Relaxed structures from a DFT study of C on P's site at the antiphase boundary on (110) in InP (F-43m)

They can include metastable forms and reference structures, such as a clean host or a free molecule. Learned potentials proposed many of the starting structures, and made any amorphous part.

A guest at one site (CIn96P95, charge -1), relaxed in r2SCAN:
192
Lattice="0 11.8138 0 -12.5304 0 0 0 0 33.4291" pbc="T T T"
P -12.528 4.752 1.027
P -8.356 4.752 1.027
P -4.177 4.766 1.029
P -4.176 10.645 1.023
P -12.528 10.656 1.022
P -8.355 10.656 1.022
In -6.264 3.282 1.109
In -2.089 3.282 1.109
In -10.442 9.175 1.105
In -6.273 9.172 1.115
In -2.08 9.172 1.115
In -10.442 3.272 1.157
In -12.51 0.328 3.106
In -8.373 0.329 3.106
In -4.176 0.344 3.089
In -12.512 6.194 3.143
In -8.371 6.194 3.143
In -4.176 6.256 3.118
P -6.272 1.803 3.192
P -2.08 1.803 3.192
P -10.441 7.7 3.199
P -6.29 7.706 3.218
P -2.063 7.706 3.218
P -10.441 1.817 3.263
P -12.472 4.692 5.199
P -8.412 4.693 5.199
P -4.176 4.756 5.168
P -12.506 10.727 5.213
P -8.378 10.727 5.213
P -4.176 10.68 5.155
In -6.278 3.301 5.304
In -2.076 3.3 5.304
In -10.442 9.226 5.276
In -6.291 9.253 5.294
In -2.062 9.253 5.294
In -10.442 3.086 5.57
In -4.176 0.211 7.325
In -12.248 0.382 7.34
In -8.635 0.382 7.34
In -8.349 6.094 7.332
In -4.176 6.114 7.331
In -0.004 6.094 7.332
P -10.442 7.631 7.348
P -6.269 7.646 7.345
P -2.084 7.646 7.345
C -10.441 1.749 7.397
P -6.324 1.697 7.362
P -2.029 1.697 7.362
P -10.442 2.597 9.05
P -6.269 2.717 9.331
P -2.084 2.717 9.331
In -12.477 4.193 9.32
In -8.406 4.193 9.32
P -10.441 8.624 9.331
P -6.292 8.656 9.319
P -2.06 8.656 9.319
In -12.498 10.221 9.287
In -8.385 10.221 9.287
In -4.176 10.161 9.349
In -4.177 4.244 9.35
In -10.442 1.169 11.27
In -6.273 1.134 11.405
In -2.08 1.134 11.405
In -10.441 7.037 11.395
In -6.288 7.043 11.382
In -2.064 7.043 11.381
P -12.517 5.549 11.501
P -8.366 5.549 11.501
P -4.176 5.597 11.52
P -12.52 11.49 11.516
P -8.363 11.489 11.516
P -4.176 11.487 11.534
P -10.442 2.611 13.447
P -6.264 2.633 13.507
P -2.089 2.633 13.508
P -10.442 8.531 13.503
P -6.274 8.527 13.498
P -2.079 8.527 13.498
In -12.519 4.098 13.587
In -8.364 4.098 13.587
In -4.176 4.113 13.59
In -12.527 10.016 13.583
In -8.357 10.016 13.583
In -4.176 9.996 13.59
In -10.442 1.153 15.559
In -6.263 1.15 15.595
In -2.091 1.15 15.595
In -10.442 7.059 15.596
In -6.269 7.056 15.594
In -2.084 7.056 15.594
P -12.527 5.576 15.677
P -8.356 5.576 15.677
P -4.177 5.584 15.683
P -8.354 11.489 15.676
P -4.177 11.48 15.679
P 0 11.489 15.676
P -10.442 2.618 17.679
P -6.264 2.623 17.699
P -2.089 2.623 17.699
P -10.442 8.532 17.699
P -6.268 8.531 17.697
P -2.086 8.531 17.697
In -12.528 4.099 17.766
In -8.356 4.099 17.766
In -4.177 4.103 17.77
In -12.529 10.013 17.767
In -8.355 10.013 17.767
In -4.177 10.007 17.77
In -10.442 1.147 19.765
In -6.265 1.144 19.777
In -2.089 1.144 19.777
In -10.442 7.051 19.775
In -6.267 7.051 19.775
In -2.087 7.051 19.775
P -8.355 5.572 19.875
P -4.177 5.575 19.877
P 0.001 5.572 19.875
P -8.354 11.482 19.876
P -4.177 11.479 19.878
P 0.001 11.482 19.876
P -10.442 2.609 21.857
P -6.265 2.611 21.862
P -2.089 2.611 21.862
P -10.442 8.517 21.862
P -6.266 8.517 21.861
P -2.087 8.517 21.861
In -8.354 4.08 21.973
In -4.177 4.082 21.974
In 0.001 4.08 21.973
In -8.354 9.989 21.973
In -4.177 9.986 21.974
In 0.001 9.988 21.973
In -10.442 1.289 24.045
In -6.265 1.288 24.047
In -2.089 1.288 24.047
In -10.442 7.194 24.047
In -6.266 7.195 24.047
In -2.087 7.195 24.047
P -8.354 5.652 24.069
P -4.177 5.654 24.069
P 0 5.652 24.069
P -8.354 11.561 24.069
P -4.177 11.559 24.069
P 0 11.561 24.069
In -10.442 3.135 26.091
In -6.264 3.137 26.087
In -2.089 3.137 26.087
P -8.354 4.677 26.065
P -4.177 4.68 26.064
P 0 4.677 26.065
In -10.442 9.044 26.087
In -6.266 9.043 26.088
In -2.087 9.043 26.088
P -8.354 10.586 26.064
P -4.177 10.583 26.064
P 0 10.586 26.064
In -8.354 0.344 28.162
In -4.177 0.342 28.161
In 0.001 0.345 28.162
In -8.354 6.248 28.164
In 0.001 6.248 28.164
In -4.177 6.251 28.162
P -10.442 1.815 28.278
P -6.265 1.813 28.27
P -2.089 1.813 28.27
P -10.442 7.72 28.271
P -6.267 7.72 28.272
P -2.087 7.72 28.272
P -8.354 4.754 30.259
P -4.177 4.757 30.256
P 0 4.754 30.259
P -8.354 10.668 30.258
P -4.177 10.662 30.255
P 0.001 10.668 30.258
In -10.442 3.276 30.374
In -6.264 3.277 30.359
In -2.089 3.277 30.359
In -10.442 9.189 30.356
In -6.267 9.188 30.359
In -2.086 9.188 30.359
In -12.528 0.325 32.369
In -8.356 0.325 32.369
In -4.176 0.315 32.367
P -6.262 1.8 32.436
P -2.091 1.8 32.436
In -12.528 6.226 32.368
In -8.355 6.226 32.368
In -4.177 6.23 32.364
P -10.442 7.706 32.429
P -6.267 7.706 32.434
P -2.086 7.706 32.434
P -10.442 1.807 32.461

A guest at one site (CIn96P95, charge -1), relaxed in r2SCAN:
192
Lattice="0 11.8138 0 -12.5304 0 0 0 0 33.4291" pbc="T T T"
P -8.36 4.756 1.021
P -4.17 4.756 1.021
P -8.378 10.662 1.041
P -4.153 10.662 1.041
P 0 10.654 1.018
In -10.461 3.281 1.104
In -6.265 3.292 1.094
In -2.07 3.281 1.104
P 0 4.774 1.093
In -10.46 9.154 1.131
In -6.265 9.212 1.109
In -2.071 9.154 1.132
In 0 0.349 3.082
In -8.382 0.372 3.106
In -4.148 0.372 3.106
In -8.361 6.246 3.111
In -4.169 6.246 3.111
P -6.265 1.81 3.18
P -10.469 1.852 3.223
P -2.061 1.852 3.223
P -10.488 7.656 3.21
P -6.265 7.715 3.183
P -2.042 7.656 3.21
In 0 6.044 3.369
P -8.407 4.734 5.148
P -4.124 4.734 5.148
In -10.708 3.499 5.247
In -1.823 3.499 5.247
C 0 4.765 5.167
P -8.363 10.682 5.155
P -4.167 10.683 5.155
P 0 10.677 5.152
In -6.265 3.32 5.267
In -10.444 9.199 5.262
In -6.265 9.23 5.263
In -2.087 9.199 5.262
In 0 5.937 7.057
In -8.396 0.241 7.307
In -4.135 0.241 7.307
In 0 0.229 7.315
P -6.265 1.729 7.348
P -10.467 1.8 7.308
P -2.063 1.8 7.308
In -8.357 6.102 7.294
In -4.173 6.102 7.294
P -10.473 7.588 7.312
P -6.265 7.637 7.334
P -2.057 7.588 7.312
P -10.453 2.72 9.329
P -6.265 2.715 9.336
P -2.078 2.72 9.329
In -8.36 4.252 9.337
In -4.171 4.252 9.337
In 0 4.286 9.286
P -10.458 8.587 9.296
P -6.265 8.639 9.314
P -2.073 8.587 9.296
In 0 10.148 9.315
In -8.381 10.157 9.314
In -4.15 10.157 9.314
In -10.445 1.13 11.393
In -6.265 1.118 11.398
In -2.085 1.13 11.393
In -10.445 7.04 11.396
In -2.086 7.04 11.397
In -6.265 7.053 11.397
P -8.35 5.579 11.527
P -4.18 5.579 11.527
P 0 5.573 11.503
P -8.359 11.467 11.518
P -4.171 11.467 11.518
P 0 11.467 11.516
P -10.441 2.621 13.503
P -6.265 2.616 13.505
P -2.089 2.621 13.503
P -10.443 8.528 13.507
P -6.265 8.532 13.512
P -2.087 8.528 13.507
In -8.352 4.099 13.594
In -4.178 4.099 13.594
In 0 4.099 13.578
In -8.355 10.006 13.598
In -4.175 10.006 13.598
In 0 10.007 13.596
In -6.265 1.148 15.604
In -10.443 1.151 15.601
In -2.087 1.151 15.601
In -10.442 7.052 15.6
In -6.265 7.053 15.604
In -2.088 7.052 15.6
P -8.353 5.574 15.686
P -4.177 5.574 15.686
P 0 5.572 15.675
P -8.355 11.485 15.686
P -4.175 11.485 15.686
P 0 11.485 15.685
P -10.442 2.622 17.704
P -6.265 2.621 17.705
P -2.088 2.622 17.704
P -10.442 8.527 17.702
P -6.265 8.529 17.704
P -2.088 8.527 17.703
In -8.353 4.1 17.777
In -4.177 4.1 17.777
In 0 4.101 17.771
In -8.354 10.007 17.776
In -4.176 10.007 17.776
In 0 10.007 17.775
In -10.442 1.143 19.783
In -6.265 1.141 19.784
In -2.088 1.143 19.783
In -10.442 7.049 19.783
In -2.088 7.049 19.783
In -6.265 7.05 19.784
P -8.353 5.572 19.883
P -4.177 5.572 19.883
P 0 5.571 19.88
P -8.354 11.478 19.882
P -4.176 11.478 19.882
P 0 11.478 19.882
P -10.442 2.61 21.867
P -6.265 2.609 21.868
P -2.088 2.61 21.867
P -10.442 8.515 21.868
P -6.265 8.517 21.868
P -2.088 8.516 21.868
In -8.353 4.079 21.981
In -4.177 4.079 21.981
In 0 4.081 21.982
In -8.354 9.986 21.981
In -4.176 9.986 21.981
In 0 9.986 21.981
In -10.442 1.288 24.054
In -6.265 1.287 24.055
In -2.088 1.288 24.054
P -8.353 5.653 24.073
P -4.177 5.653 24.073
P 0 5.653 24.078
In -10.442 7.195 24.055
In -6.265 7.195 24.054
In -2.088 7.195 24.055
P -8.354 11.56 24.074
P -4.176 11.56 24.074
P 0 11.559 24.073
In -10.443 3.138 26.093
In -6.265 3.137 26.094
In -2.088 3.138 26.093
P -8.353 4.678 26.068
P -4.177 4.678 26.068
P 0 4.679 26.074
In -10.443 9.043 26.096
In -6.265 9.045 26.094
In -2.088 9.043 26.096
P -8.354 10.585 26.07
P -4.176 10.585 26.07
P 0 10.585 26.068
In -8.356 0.345 28.169
In -4.175 0.345 28.169
In 0 0.346 28.165
In -8.352 6.248 28.168
In -4.178 6.248 28.168
In 0 6.247 28.183
P -10.443 1.817 28.276
P -6.265 1.812 28.274
P -2.088 1.817 28.276
P -10.442 7.718 28.277
P -6.265 7.72 28.274
P -2.089 7.718 28.277
P -8.351 4.757 30.262
P -4.18 4.757 30.262
P 0 4.765 30.287
P -8.356 10.663 30.26
P -4.175 10.663 30.26
P 0 10.662 30.254
In -10.444 3.285 30.364
In -6.265 3.274 30.365
In -2.086 3.285 30.364
In -10.444 9.185 30.365
In -6.265 9.189 30.36
In -2.087 9.185 30.365
In -8.361 0.316 32.374
In -4.169 0.316 32.374
In 0 0.319 32.363
P -10.444 1.801 32.433
P -6.265 1.79 32.437
P -2.086 1.801 32.434
In -8.351 6.235 32.37
In -4.179 6.235 32.37
In 0 6.226 32.419
P -10.442 7.707 32.439
P -6.265 7.721 32.44
P -2.088 7.707 32.439

A guest at one site (CIn96P95, charge -1), relaxed in r2SCAN:
192
Lattice="0 11.8138 0 -12.5304 0 0 0 0 33.4291" pbc="T T T"
P -12.482 4.706 1.033
P -8.401 4.706 1.033
P -4.177 4.759 1.012
P -4.177 10.671 1.011
In -6.276 3.293 1.108
In -2.078 3.293 1.108
In -10.442 9.217 1.09
In -6.297 9.239 1.11
In -2.056 9.239 1.11
P -12.504 10.726 1.064
P -8.38 10.726 1.064
In -10.442 3.111 1.339
In -4.177 0.362 3.076
In -12.265 0.536 3.087
In -8.619 0.536 3.087
In -12.528 6.228 3.077
In -8.356 6.228 3.078
In -4.177 6.26 3.077
C -10.442 1.811 3.15
P -6.319 1.783 3.172
P -2.035 1.783 3.172
P -10.442 7.714 3.173
P -6.276 7.719 3.174
P -2.078 7.719 3.174
In -10.442 3.11 4.961
P -12.481 4.712 5.118
P -8.403 4.712 5.118
P -4.177 4.769 5.141
P -12.503 10.729 5.094
P -8.381 10.729 5.094
P -4.177 10.683 5.14
In -6.275 3.311 5.229
In -2.078 3.311 5.229
In -6.295 9.254 5.234
In -2.059 9.254 5.234
In -10.442 9.234 5.253
In -12.515 0.187 7.298
In -8.369 0.187 7.298
In -4.177 0.203 7.311
P -10.442 1.728 7.279
P -6.272 1.729 7.333
P -2.082 1.729 7.333
In -12.512 6.072 7.276
In -8.372 6.072 7.276
In -4.177 6.121 7.297
P -10.442 7.634 7.33
P -6.284 7.638 7.312
P -2.069 7.638 7.312
P -10.442 2.699 9.281
P -6.263 2.709 9.324
P -2.091 2.709 9.324
In -12.528 4.242 9.328
In -8.356 4.242 9.328
In -4.177 4.256 9.332
P -10.442 8.607 9.326
P -6.271 8.6 9.316
P -2.083 8.6 9.316
In -8.351 10.15 9.332
In -4.177 10.141 9.328
In -0.002 10.15 9.332
In -10.442 1.133 11.38
In -6.263 1.126 11.402
In -2.09 1.126 11.402
In -10.442 7.031 11.405
In -6.268 7.029 11.403
In -2.085 7.029 11.403
P -12.528 5.559 11.525
P -8.356 5.559 11.525
P -4.177 5.564 11.531
P -8.354 11.474 11.524
P -4.177 11.465 11.523
P 0.001 11.474 11.524
P -10.442 2.613 13.502
P -6.264 2.615 13.512
P -2.089 2.615 13.512
P -10.442 8.525 13.511
P -6.267 8.524 13.509
P -2.086 8.524 13.509
In -12.529 4.092 13.602
In -8.355 4.092 13.602
In -4.177 4.093 13.605
In -8.354 10.005 13.6
In -4.177 10 13.601
In 0.001 10.005 13.6
In -10.442 1.145 15.604
In -6.265 1.144 15.61
In -2.089 1.144 15.61
In -10.442 7.052 15.608
In -6.266 7.052 15.607
In -2.087 7.052 15.607
P -8.354 5.572 15.688
P -4.177 5.574 15.69
P 0.001 5.572 15.688
P -8.354 11.48 15.69
P -4.177 11.478 15.69
P 0 11.48 15.69
P -10.442 2.618 17.707
P -6.265 2.62 17.709
P -2.089 2.62 17.709
P -10.442 8.526 17.709
P -6.266 8.526 17.708
P -2.087 8.526 17.708
In -8.354 4.098 17.783
In -4.177 4.099 17.784
In 0.001 4.098 17.783
In -8.354 10.006 17.784
In -4.177 10.004 17.784
In 0.001 10.006 17.784
In -10.442 1.143 19.792
In -6.265 1.142 19.791
In -2.089 1.142 19.791
In -10.442 7.048 19.791
In -6.266 7.049 19.791
In -2.088 7.049 19.791
P -8.354 5.57 19.887
P -4.177 5.572 19.888
P 0 5.57 19.887
P -8.354 11.478 19.888
P -4.177 11.477 19.887
P 0 11.478 19.888
P -10.442 2.61 21.876
P -6.265 2.61 21.873
P -2.089 2.61 21.873
P -10.442 8.516 21.873
P -6.266 8.516 21.873
P -2.087 8.516 21.873
In -8.354 4.08 21.99
In -4.177 4.081 21.989
In 0 4.08 21.99
In -8.354 9.987 21.989
In -4.177 9.986 21.989
In 0.001 9.987 21.989
In -10.442 1.292 24.069
In -6.264 1.29 24.062
In -2.089 1.29 24.062
P -8.354 5.654 24.081
P -4.177 5.657 24.079
P 0.001 5.654 24.081
In -10.442 7.197 24.063
In -6.267 7.198 24.064
In -2.087 7.198 24.064
P -8.354 11.563 24.079
P -4.177 11.561 24.078
P 0.001 11.563 24.079
In -10.442 3.137 26.117
In -6.264 3.139 26.102
In -2.089 3.139 26.102
P -8.353 4.678 26.076
P -4.177 4.681 26.074
P 0 4.678 26.076
In -6.267 9.049 26.103
In -2.086 9.049 26.103
In -10.442 9.051 26.1
P -8.354 10.592 26.076
P -4.177 10.586 26.074
P 0.001 10.592 26.076
In -4.177 0.342 28.177
In -12.529 0.352 28.178
In -8.355 0.352 28.178
In -12.529 6.251 28.177
In -8.355 6.251 28.177
In -4.177 6.255 28.173
P -10.442 1.823 28.305
P -6.262 1.818 28.283
P -2.091 1.818 28.283
P -10.442 7.722 28.277
P -6.267 7.722 28.282
P -2.087 7.722 28.282
P -12.529 4.761 30.268
P -8.355 4.761 30.268
P -4.177 4.775 30.272
P -12.529 10.667 30.263
P -8.355 10.667 30.263
P -4.177 10.657 30.265
In -10.442 3.282 30.411
In -6.263 3.29 30.371
In -2.09 3.29 30.371
In -10.442 9.189 30.365
In -6.273 9.186 30.373
In -2.081 9.186 30.374
In -12.512 0.329 32.372
In -8.372 0.329 32.372
In -4.177 0.341 32.358
P -6.271 1.805 32.435
P -2.082 1.805 32.435
In -12.515 6.211 32.393
In -8.369 6.211 32.393
In -4.177 6.264 32.377
P -10.442 7.711 32.439
P -10.442 1.821 32.495
P -6.287 7.718 32.458
P -2.066 7.718 32.458

A guest at one site (CIn96P95, charge -1), relaxed in r2SCAN:
192
Lattice="0 11.8138 0 -12.5304 0 0 0 0 33.4291" pbc="T T T"
P -8.406 4.733 1
P -4.122 4.733 1
C -12.529 4.761 1.014
P -8.363 10.671 1.002
P -4.165 10.671 1.002
P 0.001 10.665 0.999
In -6.264 3.311 1.075
In -10.706 3.484 1.065
In -1.822 3.484 1.065
In -10.443 9.177 1.077
In -6.264 9.21 1.077
In -2.085 9.177 1.077
In 0.001 6.057 2.814
In -8.385 0.383 3.045
In -4.143 0.383 3.045
In -8.363 6.249 3.044
In -4.165 6.249 3.044
In 0.001 0.358 3.062
P -10.468 1.867 3.111
P -2.06 1.867 3.111
P -10.491 7.658 3.138
P -2.037 7.658 3.138
P -6.264 1.813 3.162
P -6.264 7.714 3.162
P -8.359 4.77 5.131
P -4.169 4.77 5.131
P 0.001 4.787 5.073
P -8.377 10.681 5.109
P -4.152 10.681 5.109
P 0.001 10.675 5.128
In -10.46 3.304 5.232
In -6.264 3.315 5.244
In -2.068 3.304 5.232
In -10.457 9.182 5.207
In -6.264 9.239 5.226
In -2.071 9.182 5.207
In -8.361 0.183 7.294
In -4.168 0.183 7.294
In 0.001 0.188 7.303
P -10.442 1.729 7.333
P -6.264 1.719 7.329
P -2.087 1.729 7.333
In -8.348 6.102 7.3
In -4.18 6.102 7.3
In 0.001 6.094 7.259
P -10.441 7.634 7.329
P -2.088 7.634 7.329
P -6.264 7.651 7.327
P -10.441 2.708 9.325
P -6.264 2.697 9.324
P -2.087 2.708 9.325
In -8.349 4.247 9.336
In -4.18 4.246 9.336
In 0.001 4.253 9.315
P -10.442 8.609 9.324
P -6.264 8.614 9.328
P -2.086 8.609 9.324
In -8.354 10.153 9.338
In -4.174 10.153 9.338
In 0.001 10.152 9.339
In -10.442 1.131 11.41
In -6.264 1.126 11.411
In -2.087 1.131 11.41
In -10.441 7.033 11.408
In -6.264 7.034 11.41
In -2.088 7.033 11.408
P -8.352 5.564 11.531
P -4.177 5.564 11.531
P 0.001 5.563 11.518
P -8.355 11.472 11.53
P -4.174 11.472 11.53
P 0.001 11.473 11.531
P -10.442 2.619 13.516
P -6.264 2.617 13.516
P -2.087 2.619 13.516
P -10.442 8.524 13.515
P -6.264 8.526 13.516
P -2.087 8.524 13.515
In -8.352 4.096 13.609
In -4.177 4.096 13.609
In 0.001 4.099 13.601
In -8.354 10.003 13.608
In -4.175 10.003 13.608
In 0.001 10.003 13.608
In -10.442 1.146 15.616
In -6.265 1.145 15.616
In -2.087 1.146 15.616
In -10.442 7.052 15.615
In -6.265 7.054 15.616
In -2.087 7.052 15.615
P -8.353 5.574 15.695
P -4.176 5.574 15.695
P 0.001 5.573 15.691
P -8.354 11.481 15.694
P -4.175 11.481 15.694
P 0.001 11.481 15.695
P -10.441 2.621 17.714
P -6.265 2.619 17.714
P -2.088 2.621 17.714
P -10.442 8.526 17.714
P -6.265 8.528 17.714
P -2.087 8.526 17.714
In -8.353 4.099 17.79
In -4.176 4.099 17.79
In 0.001 4.1 17.79
In -8.354 10.006 17.79
In -4.175 10.006 17.79
In 0.001 10.006 17.79
In -10.442 1.143 19.797
In -6.265 1.141 19.797
In -2.087 1.143 19.797
In -10.442 7.049 19.798
In -6.265 7.05 19.797
In -2.087 7.049 19.798
P -8.353 5.571 19.892
P -4.176 5.571 19.892
P 0.001 5.57 19.895
P -8.354 11.478 19.892
P -4.175 11.478 19.892
P 0.001 11.477 19.892
P -10.442 2.611 21.877
P -6.264 2.609 21.877
P -2.087 2.611 21.877
P -10.442 8.515 21.88
P -6.264 8.518 21.877
P -2.087 8.515 21.88
In -8.352 4.079 21.995
In -4.177 4.079 21.995
In 0.001 4.082 22.003
In -8.354 9.986 21.997
In -4.175 9.986 21.997
In 0.001 9.986 21.995
In -10.441 1.293 24.069
In -6.264 1.289 24.068
In -2.087 1.293 24.069
P -8.352 5.653 24.084
P -4.177 5.653 24.084
P 0.001 5.653 24.098
In -10.441 7.195 24.072
In -6.264 7.196 24.068
In -2.088 7.195 24.072
P -8.354 11.562 24.084
P -4.174 11.562 24.084
P 0.001 11.563 24.081
In -10.443 3.144 26.108
In -6.264 3.136 26.11
In -2.086 3.144 26.108
P -8.35 4.681 26.08
P -4.178 4.681 26.08
P 0.001 4.684 26.099
In -10.443 9.046 26.11
In -6.264 9.047 26.106
In -2.086 9.046 26.11
P -8.354 10.585 26.078
P -4.175 10.585 26.078
P 0.001 10.586 26.074
In -8.36 0.338 28.185
In -4.168 0.338 28.185
In 0.001 0.342 28.176
In 0.001 6.246 28.229
In -8.35 6.257 28.182
In -4.178 6.257 28.182
P -10.442 1.813 28.281
P -6.264 1.802 28.285
P -2.086 1.814 28.281
P -10.442 7.721 28.286
P -6.264 7.735 28.29
P -2.087 7.721 28.286
P -8.359 4.76 30.263
P -4.169 4.76 30.263
P 0.001 4.776 30.335
P -8.377 10.668 30.284
P -4.151 10.668 30.284
P 0.001 10.66 30.263
In -10.459 3.285 30.366
In -6.264 3.297 30.356
In -2.069 3.285 30.366
In -10.459 9.16 30.393
In -6.264 9.22 30.373
In -2.069 9.16 30.393
In 0.001 0.352 32.348
In -8.383 0.372 32.371
In -4.146 0.372 32.371
P -6.264 1.81 32.425
In -8.361 6.245 32.373
In -4.167 6.245 32.373
P -6.264 7.714 32.426
P -10.467 1.856 32.469
P -2.061 1.856 32.469
P -10.488 7.656 32.451
P -2.04 7.656 32.451
In -12.529 6.044 32.629
